Relaxed structures: F-43m ZnSe(111)A on P41212 TeO2(100)

8 cells of ZnSe(111)A on 3 of TeO2(100), with [10-1] along [001]; the film is strained by +3.6% and −4.8% in the plane and +0.5% along its normal. The learned potential PET-MAD placed the film on the substrate, for up to three pairs of terminations. DFT then relaxed up to 6 Å on each side of the interface, with the rest of the substrate held and the rest of the film rigid, and the same atoms of each slab alone.

The interface (96 O, 56 Se, 48 Te and 56 Zn atoms), relaxed in r2SCAN+rVV10:
256
Lattice="0 7.6001 0 -14.3277 0 0 0 0 56" pbc="T T F"
Te -9.652 7.51 7.108
Te -4.876 7.51 7.108
Te -0.1 7.51 7.108
O -11.146 6.397 7.283
O -6.37 6.397 7.283
O -1.594 6.397 7.283
O -10.268 1.507 7.845
O -5.492 1.507 7.845
O -0.716 1.507 7.845
O -12.676 4.142 8.079
O -7.9 4.142 8.079
O -3.124 4.142 8.079
O -13.444 6.99 8.667
O -8.668 6.99 8.667
O -3.892 6.99 8.667
Te -12.086 5.553 9.064
Te -7.31 5.553 9.064
Te -2.534 5.553 9.064
Te -11.851 2.028 9.317
Te -7.075 2.028 9.317
Te -2.299 2.028 9.317
O -10.704 3.411 9.901
O -5.928 3.411 9.901
O -1.153 3.411 9.901
O -11.209 0.584 10.406
O -6.433 0.584 10.406
O -1.657 0.584 10.406
O -13.604 5.252 10.499
O -8.828 5.252 10.499
O -4.053 5.252 10.499
O -13.086 2.409 10.962
O -8.31 2.409 10.962
O -3.534 2.409 10.962
Te -14.211 3.823 11.567
Te -9.435 3.823 11.567
Te -4.66 3.823 11.567
Te -9.685 0.014 11.728
Te -4.909 0.014 11.728
Te -0.133 0.014 11.728
O -10.81 6.19 12.277
O -6.035 6.19 12.277
O -1.259 6.19 12.277
O -12.596 4.289 12.828
O -7.82 4.289 12.828
O -3.044 4.289 12.828
O -10.208 1.411 12.905
O -5.432 1.411 12.905
O -0.656 1.411 12.905
O -13.172 7.111 13.403
O -8.396 7.111 13.403
O -3.62 7.111 13.403
Te -12.049 5.7 13.951
Te -7.273 5.7 13.951
Te -2.497 5.7 13.951
Te -11.831 1.9 14.169
Te -7.055 1.9 14.169
Te -2.279 1.9 14.169
O -10.707 3.311 14.717
O -5.931 3.311 14.717
O -1.155 3.311 14.717
O -13.671 5.211 15.216
O -8.895 5.211 15.216
O -4.119 5.211 15.216
O -11.283 0.489 15.293
O -6.507 0.489 15.293
O -1.731 0.489 15.293
O -13.095 2.389 15.791
O -8.319 2.389 15.791
O -3.543 2.389 15.791
Te -14.218 3.8 16.339
Te -9.443 3.8 16.339
Te -4.667 3.8 16.339
Te -9.661 0 16.557
Te -4.885 0 16.557
Te -0.109 0 16.557
O -10.784 6.189 17.105
O -6.008 6.189 17.105
O -1.233 6.189 17.105
O -12.596 4.289 17.603
O -7.82 4.289 17.603
O -3.044 4.289 17.603
O -10.208 1.411 17.681
O -5.432 1.411 17.681
O -0.656 1.411 17.681
O -13.172 7.111 18.179
O -8.396 7.111 18.179
O -3.62 7.111 18.179
Te -12.049 5.7 18.727
Te -7.273 5.7 18.727
Te -2.497 5.7 18.727
Te -11.831 1.9 18.945
Te -7.055 1.9 18.945
Te -2.279 1.9 18.945
O -10.707 3.311 19.492
O -5.931 3.311 19.492
O -1.155 3.311 19.492
O -13.671 5.211 19.991
O -8.895 5.211 19.991
O -4.119 5.211 19.991
O -11.283 0.489 20.069
O -6.507 0.489 20.069
O -1.731 0.489 20.069
O -13.072 2.4 20.579
O -3.486 2.421 20.613
O -8.311 2.386 20.657
Te -14.237 3.787 21.112
Te -0.04 0.068 21.24
Te -9.423 3.829 21.167
Te -4.586 3.853 21.217
Te -4.936 7.568 21.3
Te -9.681 0.056 21.396
O -5.961 6.113 21.866
O -1.199 6.275 21.946
O -10.695 6.175 22.041
O -0.601 1.538 22.231
O -5.575 1.372 22.43
O -12.623 4.348 22.448
O -7.9 4.405 22.495
O -3.115 4.47 22.464
O -10.293 1.366 22.59
O -8.149 7.346 22.837
O -13.081 7.287 22.855
O -3.7 7.198 22.998
Te -12.134 5.81 23.509
Te -2.358 5.985 23.52
Te -2.252 1.751 23.6
Te -7.302 5.822 23.601
Te -6.994 1.795 23.763
Te -11.723 1.98 24.034
O -0.904 3.068 24.131
O -10.396 3.381 24.199
O -5.664 3.189 24.253
O -1.545 0.192 24.353
O -13.964 5.46 24.671
O -8.972 5.726 24.723
O -6.522 0.573 25.009
O -3.197 2.028 25.326
O -11.149 0.853 25.377
O -12.731 3.11 25.538
Te -0.076 3.93 25.652
Te -9.718 4.342 25.819
O -3.963 4.726 25.811
Te -4.688 3.02 25.944
O -8.148 3.34 25.881
Zn -11.045 1 27.368
Zn -3.841 5.248 27.791
Zn -7.738 2.891 27.86
Zn -7.666 6.94 28.106
Se -9.994 6.587 28.21
Zn -0.592 6.852 28.246
Se -13.483 1.187 28.324
Se -2.872 7.305 28.305
Se -6.235 1.145 28.378
Se -10.086 2.956 28.419
Se -6.34 4.933 28.353
Se -13.39 5.049 28.399
Se -2.865 3.116 28.5
Zn -0.526 3.157 28.583
Zn -9.918 6.817 30.673
Zn -2.8 6.944 30.722
Zn -13.475 1.171 30.812
Zn -6.363 1.156 30.786
Zn -6.333 4.962 30.807
Zn -9.934 3.02 30.857
Zn -2.816 3.108 30.922
Zn -13.5 5.016 30.894
Se -8.678 1.105 31.635
Se -1.474 1.199 31.648
Se -8.663 4.946 31.623
Se -1.512 5.045 31.643
Se -12.195 6.896 31.638
Se -5.077 6.868 31.649
Se -12.254 3.086 31.659
Se -5.119 3.055 31.681
Zn -8.601 1.176 34.087
Zn -1.437 1.176 34.087
Zn -12.183 3.076 34.087
Zn -5.019 3.076 34.087
Zn -8.601 4.976 34.087
Zn -1.437 4.976 34.087
Zn -12.183 6.876 34.087
Zn -5.019 6.876 34.087
Se -10.927 1.176 34.919
Se -3.763 1.176 34.919
Se -7.345 3.076 34.919
Se -0.181 3.076 34.919
Se -10.927 4.976 34.919
Se -3.763 4.976 34.919
Se -7.345 6.876 34.919
Se -0.181 6.876 34.919
Zn -10.989 1.176 37.361
Zn -3.825 1.176 37.361
Zn -7.407 3.076 37.361
Zn -0.243 3.076 37.361
Zn -10.989 4.976 37.361
Zn -3.825 4.976 37.361
Zn -7.407 6.876 37.361
Zn -0.243 6.876 37.361
Se -13.315 1.176 38.193
Se -6.151 1.176 38.193
Se -9.733 3.076 38.193
Se -2.569 3.076 38.193
Se -13.315 4.976 38.193
Se -6.151 4.976 38.193
Se -9.733 6.876 38.193
Se -2.569 6.876 38.193
Zn -13.377 1.176 40.634
Zn -6.213 1.176 40.634
Zn -9.795 3.076 40.634
Zn -2.631 3.076 40.634
Zn -13.377 4.976 40.634
Zn -6.213 4.976 40.634
Zn -9.795 6.876 40.634
Zn -2.631 6.876 40.634
Se -8.539 1.176 41.467
Se -1.375 1.176 41.467
Se -12.121 3.076 41.467
Se -4.957 3.076 41.467
Se -8.539 4.976 41.467
Se -1.375 4.976 41.467
Se -12.121 6.876 41.467
Se -4.957 6.876 41.467
Zn -8.601 1.176 43.908
Zn -1.437 1.176 43.908
Zn -12.183 3.076 43.908
Zn -5.019 3.076 43.908
Zn -8.601 4.976 43.908
Zn -1.437 4.976 43.908
Zn -12.183 6.876 43.908
Zn -5.019 6.876 43.908
Se -3.743 1.177 44.699
Se -7.321 3.073 44.687
Se -0.158 3.08 44.689
Se -10.907 4.977 44.699
Se -7.322 6.88 44.689
Se -0.158 6.873 44.687
Se -10.92 1.178 44.825
Se -3.756 4.978 44.825
Zn -3.785 1.18 47.136
Zn -7.162 2.925 47.103
Zn -0.005 3.234 47.101
Zn -10.948 4.98 47.136
Zn -14.326 6.725 47.103
Zn -7.169 7.034 47.101
Zn -10.972 1.193 47.296
Zn -3.808 4.993 47.296
Se -9.543 3.07 48.031
Se -2.389 3.1 48.023
Se -9.553 6.9 48.023
Se -2.379 6.87 48.031
Se -13.319 1.179 48.118
Se -6.155 4.979 48.118
Se -5.957 1.175 48.167
Se -13.121 4.975 48.167
Zn -1.275 1.19 48.846
Zn -8.439 4.989 48.846

The strained slab of F-43m ZnSe(111)A alone (56 Se and 56 Zn atoms), relaxed in r2SCAN+rVV10:
112
Lattice="0 7.6001 0 -14.3277 0 0 0 0 33.6" pbc="T T F"
Zn -11.114 1.194 6.508
Zn -7.77 2.953 6.514
Zn -0.609 3.24 6.518
Zn -3.95 4.994 6.508
Zn -0.607 6.753 6.514
Zn -7.773 7.04 6.518
Se -13.588 1.196 6.629
Se -6.237 1.194 6.566
Se -2.927 2.888 6.584
Se -10.089 3.297 6.585
Se -13.401 4.994 6.566
Se -6.424 4.996 6.629
Se -10.091 6.688 6.585
Se -2.925 7.097 6.585
Zn -6.344 1.193 9.018
Zn -9.948 3.099 9.025
Zn -2.785 3.083 9.025
Zn -13.508 4.993 9.018
Zn -9.949 6.883 9.025
Zn -2.784 6.899 9.025
Zn -13.529 1.193 9.111
Zn -6.365 4.993 9.111
Se -8.674 1.19 9.879
Se -1.518 1.191 9.904
Se -12.255 3.097 9.9
Se -5.092 3.087 9.9
Se -8.681 4.991 9.904
Se -1.51 4.99 9.879
Se -12.255 6.886 9.9
Se -5.091 6.897 9.9
Zn -8.626 1.191 12.332
Zn -1.463 1.191 12.332
Zn -12.208 3.091 12.332
Zn -5.044 3.091 12.332
Zn -8.626 4.991 12.332
Zn -1.463 4.991 12.332
Zn -12.208 6.891 12.332
Zn -5.044 6.891 12.332
Se -10.952 1.191 13.165
Se -3.788 1.191 13.165
Se -7.37 3.091 13.165
Se -0.206 3.091 13.165
Se -10.952 4.991 13.165
Se -3.788 4.991 13.165
Se -7.37 6.891 13.165
Se -0.206 6.891 13.165
Zn -11.014 1.191 15.606
Zn -3.851 1.191 15.606
Zn -7.433 3.091 15.606
Zn -0.269 3.091 15.606
Zn -11.014 4.991 15.606
Zn -3.851 4.991 15.606
Zn -7.433 6.891 15.606
Zn -0.269 6.891 15.606
Se -13.34 1.191 16.439
Se -6.176 1.191 16.439
Se -9.758 3.091 16.439
Se -2.594 3.091 16.439
Se -13.34 4.991 16.439
Se -6.176 4.991 16.439
Se -9.758 6.891 16.439
Se -2.594 6.891 16.439
Zn -13.402 1.191 18.88
Zn -6.238 1.191 18.88
Zn -9.82 3.091 18.88
Zn -2.657 3.091 18.88
Zn -13.402 4.991 18.88
Zn -6.238 4.991 18.88
Zn -9.82 6.891 18.88
Zn -2.657 6.891 18.88
Se -8.564 1.191 19.713
Se -1.4 1.191 19.713
Se -12.146 3.091 19.713
Se -4.982 3.091 19.713
Se -8.564 4.991 19.713
Se -1.4 4.991 19.713
Se -12.146 6.891 19.713
Se -4.982 6.891 19.713
Zn -8.626 1.191 22.154
Zn -1.463 1.191 22.154
Zn -12.208 3.091 22.154
Zn -5.044 3.091 22.154
Zn -8.626 4.991 22.154
Zn -1.463 4.991 22.154
Zn -12.208 6.891 22.154
Zn -5.044 6.891 22.154
Se -3.768 1.192 22.945
Se -7.347 3.088 22.933
Se -0.183 3.095 22.934
Se -10.932 4.992 22.945
Se -7.347 6.895 22.934
Se -0.183 6.888 22.933
Se -10.945 1.193 23.071
Se -3.781 4.993 23.071
Zn -7.187 2.94 25.349
Zn -0.031 3.249 25.347
Zn -0.023 6.74 25.349
Zn -7.194 7.049 25.347
Zn -3.81 1.195 25.382
Zn -10.974 4.995 25.382
Zn -10.997 1.208 25.542
Zn -3.833 5.008 25.542
Se -9.569 3.085 26.277
Se -2.414 3.115 26.268
Se -9.578 6.915 26.268
Se -2.405 6.885 26.277
Se -13.344 1.194 26.364
Se -5.982 1.19 26.413
Se -13.146 4.99 26.413
Se -6.18 4.994 26.364
Zn -1.3 1.204 27.092
Zn -8.464 5.005 27.092

The interface (96 O, 56 Se, 48 Te and 56 Zn atoms), relaxed in r2SCAN+rVV10:
256
Lattice="0 7.6001 0 -14.3277 0 0 0 0 56" pbc="T T F"
Te -9.652 7.51 7.064
Te -4.876 7.51 7.064
Te -0.1 7.51 7.064
O -11.146 6.397 7.239
O -6.37 6.397 7.239
O -1.594 6.397 7.239
O -10.268 1.507 7.801
O -5.492 1.507 7.801
O -0.716 1.507 7.801
O -12.676 4.142 8.035
O -7.9 4.142 8.035
O -3.124 4.142 8.035
O -13.444 6.99 8.623
O -8.668 6.99 8.623
O -3.892 6.99 8.623
Te -12.086 5.553 9.02
Te -7.31 5.553 9.02
Te -2.534 5.553 9.02
Te -11.851 2.028 9.273
Te -7.075 2.028 9.273
Te -2.299 2.028 9.273
O -10.704 3.411 9.857
O -5.928 3.411 9.857
O -1.153 3.411 9.857
O -11.209 0.584 10.363
O -6.433 0.584 10.363
O -1.657 0.584 10.363
O -13.604 5.252 10.455
O -8.828 5.252 10.455
O -4.053 5.252 10.455
O -13.086 2.409 10.918
O -8.31 2.409 10.918
O -3.534 2.409 10.918
Te -14.211 3.823 11.523
Te -9.435 3.823 11.523
Te -4.66 3.823 11.523
Te -9.685 0.014 11.684
Te -4.909 0.014 11.684
Te -0.133 0.014 11.684
O -10.81 6.19 12.233
O -6.035 6.19 12.233
O -1.259 6.19 12.233
O -12.596 4.289 12.784
O -7.82 4.289 12.784
O -3.044 4.289 12.784
O -10.208 1.411 12.861
O -5.432 1.411 12.861
O -0.656 1.411 12.861
O -13.172 7.111 13.36
O -8.396 7.111 13.36
O -3.62 7.111 13.36
Te -12.049 5.7 13.907
Te -7.273 5.7 13.907
Te -2.497 5.7 13.907
Te -11.831 1.9 14.125
Te -7.055 1.9 14.125
Te -2.279 1.9 14.125
O -10.707 3.311 14.673
O -5.931 3.311 14.673
O -1.155 3.311 14.673
O -11.283 0.489 15.249
O -6.507 0.489 15.249
O -1.731 0.489 15.249
O -13.671 5.211 15.171
O -8.895 5.211 15.171
O -4.119 5.211 15.171
O -13.095 2.389 15.748
O -8.319 2.389 15.748
O -3.543 2.389 15.748
Te -14.218 3.8 16.295
Te -9.443 3.8 16.295
Te -4.667 3.8 16.295
Te -9.661 0 16.513
Te -4.885 0 16.513
Te -0.109 0 16.513
O -10.784 6.189 17.061
O -6.008 6.189 17.061
O -1.233 6.189 17.061
O -10.208 1.411 17.637
O -5.432 1.411 17.637
O -0.656 1.411 17.637
O -12.596 4.289 17.559
O -7.82 4.289 17.559
O -3.044 4.289 17.559
O -13.172 7.111 18.135
O -8.396 7.111 18.135
O -3.62 7.111 18.135
Te -12.049 5.7 18.683
Te -7.273 5.7 18.683
Te -2.497 5.7 18.683
Te -11.831 1.9 18.901
Te -7.055 1.9 18.901
Te -2.279 1.9 18.901
O -10.707 3.311 19.449
O -5.931 3.311 19.449
O -1.155 3.311 19.449
O -13.671 5.211 19.947
O -8.895 5.211 19.947
O -4.119 5.211 19.947
O -11.283 0.489 20.025
O -6.507 0.489 20.025
O -1.731 0.489 20.025
O -3.57 2.329 20.485
O -13.086 2.397 20.561
O -8.338 2.356 20.568
Te -14.25 3.801 21.067
Te -9.429 3.801 21.096
Te -4.601 3.791 21.098
Te -4.857 7.533 21.161
Te -0.112 0.041 21.335
Te -9.781 7.552 21.393
O -5.985 6.165 21.744
O -10.881 6.093 21.822
O -1.138 6.145 21.802
O -2.827 4.266 22.063
O -5.419 1.329 22.354
O -7.916 4.258 22.423
O -0.76 1.376 22.495
O -12.688 4.232 22.525
O -10.451 1.243 22.669
O -3.464 7.204 22.735
O -8.489 6.972 22.946
O -13.167 7.096 23.023
Te -2.528 5.673 23.322
Te -7.242 5.662 23.523
Te -6.98 1.587 23.566
Te -12.069 5.667 23.557
Te -2.31 1.763 23.892
Te -11.866 1.855 23.97
O -4.337 5.037 23.972
O -5.937 3.121 24.097
O -1.038 3.312 24.267
O -10.787 3.217 24.543
O -6.533 0.32 24.793
O -1.71 0.588 25.105
O -8.329 5.061 25.146
O -13.469 5.186 25.104
O -11.447 0.5 25.299
Te -4.842 3.997 25.49
O -3.51 2.685 25.552
Se -9.684 0.17 25.785
Te -8.639 3.223 25.763
Te -0.213 3.886 25.888
O -13.319 2.436 26.085
Se -2.791 5.712 26.553
O -6.917 3.038 26.713
Zn -13.356 1.931 27.982
Zn -2.585 7.575 28.052
Zn -9.787 0.073 28.155
Zn -9.645 3.775 28.191
Zn -6.419 2.135 28.303
Zn -2.59 4.127 28.362
Zn -6.15 5.843 28.798
Se -1.388 2.005 28.872
Zn -13.251 5.756 28.895
Se -4.941 0.266 29.007
Se -11.988 3.784 29.029
Se -12.063 0.172 29.055
Se -8.523 5.763 29.075
Se -4.898 3.878 29.219
Se -8.603 1.882 29.292
Se -1.201 5.882 29.398
Zn -1.246 2.009 31.42
Zn -4.827 0.146 31.49
Zn -11.982 3.901 31.529
Zn -8.423 5.815 31.545
Zn -11.995 0.131 31.554
Zn -4.828 3.901 31.629
Zn -8.416 2.011 31.661
Zn -1.25 5.813 31.753
Se -14.31 0.115 32.403
Se -7.146 0.115 32.403
Se -10.728 2.015 32.403
Se -3.564 2.015 32.403
Se -14.31 3.915 32.403
Se -7.146 3.915 32.403
Se -10.728 5.815 32.403
Se -3.564 5.815 32.403
Zn -7.208 0.115 34.844
Zn -0.044 0.115 34.844
Zn -10.79 2.015 34.844
Zn -3.626 2.015 34.844
Zn -7.208 3.915 34.844
Zn -0.044 3.915 34.844
Zn -10.79 5.815 34.844
Zn -3.626 5.815 34.844
Se -9.534 0.115 35.677
Se -2.37 0.115 35.677
Se -13.116 2.015 35.677
Se -5.952 2.015 35.677
Se -9.534 3.915 35.677
Se -2.37 3.915 35.677
Se -13.116 5.815 35.677
Se -5.952 5.815 35.677
Zn -9.596 0.115 38.118
Zn -2.432 0.115 38.118
Zn -13.178 2.015 38.118
Zn -6.014 2.015 38.118
Zn -9.596 3.915 38.118
Zn -2.432 3.915 38.118
Zn -13.178 5.815 38.118
Zn -6.014 5.815 38.118
Se -11.922 0.115 38.951
Se -4.758 0.115 38.951
Se -8.34 2.015 38.951
Se -1.176 2.015 38.951
Se -11.922 3.915 38.951
Se -4.758 3.915 38.951
Se -8.34 5.815 38.951
Se -1.176 5.815 38.951
Zn -11.984 0.115 41.392
Zn -4.82 0.115 41.392
Zn -8.402 2.015 41.392
Zn -1.238 2.015 41.392
Zn -11.984 3.915 41.392
Zn -4.82 3.915 41.392
Zn -8.402 5.815 41.392
Zn -1.238 5.815 41.392
Se -14.31 0.115 42.225
Se -7.146 0.115 42.225
Se -10.728 2.015 42.225
Se -3.564 2.015 42.225
Se -14.31 3.915 42.225
Se -7.146 3.915 42.225
Se -10.728 5.815 42.225
Se -3.564 5.815 42.225
Zn -14.267 0.104 44.668
Zn -7.102 0.139 44.668
Zn -10.683 2.021 44.658
Zn -3.552 2.022 44.663
Zn -14.266 3.939 44.668
Zn -7.103 3.904 44.668
Zn -10.716 5.822 44.663
Zn -3.519 5.821 44.658
Se -9.418 0.102 45.502
Se -2.255 0.142 45.503
Se -13.014 2.022 45.498
Se -5.841 2.023 45.475
Se -9.419 3.942 45.503
Se -2.254 3.902 45.502
Se -13.005 5.823 45.475
Se -5.851 5.822 45.498
Zn -12.423 2.028 47.841
Zn -5.259 5.828 47.841
Zn -9.632 0.496 47.89
Zn -5.812 2.03 47.921
Zn -9.632 3.555 47.892
Zn -2.468 4.296 47.89
Zn -12.976 5.83 47.921
Zn -2.468 7.355 47.892
Se -11.723 0.073 48.927
Se -4.559 0.185 48.924
Se -8.108 2.026 48.882
Se -4.559 3.873 48.927
Se -11.723 3.985 48.924
Se -0.945 5.826 48.882

The strained slab of F-43m ZnSe(111)A alone (56 Se and 56 Zn atoms), relaxed in r2SCAN+rVV10:
112
Lattice="0 7.6001 0 -14.3277 0 0 0 0 35.84" pbc="T T F"
Se -3.142 1.99 6.603
Se -10.859 1.986 6.862
Zn -2.434 0.474 8.271
Zn -2.43 3.503 8.271
Zn -9.87 0.35 8.43
Zn -9.87 3.623 8.43
Zn -12.803 1.986 8.53
Zn -6.04 1.988 9.13
Se -8.677 5.787 9.144
Se -1.567 5.787 9.145
Zn -13.558 5.786 9.194
Zn -6.314 5.787 9.172
Se -4.82 0.017 9.432
Se -4.82 3.958 9.432
Se -8.379 1.987 9.517
Se -0.885 1.986 9.452
Se -12.048 4.006 9.565
Se -12.048 7.566 9.565
Zn -1.29 5.786 11.746
Zn -1.223 1.986 11.832
Zn -8.459 5.786 11.758
Zn -4.834 0.083 11.877
Zn -8.423 1.986 11.934
Zn -4.834 3.89 11.877
Zn -12.019 0.085 11.962
Zn -12.019 3.887 11.962
Se -14.322 0.086 12.703
Se -7.158 0.086 12.703
Se -10.74 1.986 12.703
Se -3.576 1.986 12.703
Se -14.322 3.886 12.703
Se -7.158 3.886 12.703
Se -10.74 5.786 12.703
Se -3.576 5.786 12.703
Zn -7.221 0.086 15.144
Zn -0.057 0.086 15.144
Zn -10.803 1.986 15.144
Zn -3.639 1.986 15.144
Zn -7.221 3.886 15.144
Zn -0.057 3.886 15.144
Zn -10.803 5.786 15.144
Zn -3.639 5.786 15.144
Se -9.546 0.086 15.976
Se -2.382 0.086 15.976
Se -13.128 1.986 15.976
Se -5.964 1.986 15.976
Se -9.546 3.886 15.976
Se -2.382 3.886 15.976
Se -13.128 5.786 15.976
Se -5.964 5.786 15.976
Zn -9.608 0.086 18.418
Zn -2.445 0.086 18.418
Zn -13.19 1.986 18.418
Zn -6.027 1.986 18.418
Zn -9.608 3.886 18.418
Zn -2.445 3.886 18.418
Zn -13.19 5.786 18.418
Zn -6.027 5.786 18.418
Se -11.934 0.086 19.25
Se -4.77 0.086 19.25
Se -8.352 1.986 19.25
Se -1.188 1.986 19.25
Se -11.934 3.886 19.25
Se -4.77 3.886 19.25
Se -8.352 5.786 19.25
Se -1.188 5.786 19.25
Zn -11.996 0.086 21.692
Zn -4.833 0.086 21.692
Zn -8.414 1.986 21.692
Zn -1.251 1.986 21.692
Zn -11.996 3.886 21.692
Zn -4.833 3.886 21.692
Zn -8.414 5.786 21.692
Zn -1.251 5.786 21.692
Se -14.322 0.086 22.524
Se -7.158 0.086 22.524
Se -10.74 1.986 22.524
Se -3.576 1.986 22.524
Se -14.322 3.886 22.524
Se -7.158 3.886 22.524
Se -10.74 5.786 22.524
Se -3.576 5.786 22.524
Zn -14.28 0.075 24.968
Zn -7.114 0.11 24.968
Zn -10.696 1.992 24.958
Zn -3.565 1.992 24.963
Zn -14.278 3.91 24.968
Zn -7.116 3.875 24.968
Zn -10.729 5.792 24.963
Zn -3.532 5.792 24.958
Se -9.431 0.072 25.802
Se -2.267 0.113 25.803
Se -13.027 1.992 25.798
Se -5.853 1.994 25.775
Se -9.431 3.913 25.803
Se -2.267 3.872 25.802
Se -13.017 5.794 25.775
Se -5.863 5.792 25.798
Zn -12.435 1.999 28.141
Zn -5.272 5.799 28.141
Zn -9.644 0.466 28.189
Zn -5.824 2 28.22
Zn -9.644 3.526 28.192
Zn -2.48 4.266 28.189
Zn -12.988 5.8 28.22
Zn -2.48 7.326 28.192
Se -11.735 0.043 29.227
Se -4.572 0.156 29.224
Se -8.121 1.996 29.182
Se -4.571 3.843 29.227
Se -11.736 3.956 29.224
Se -0.957 5.796 29.182
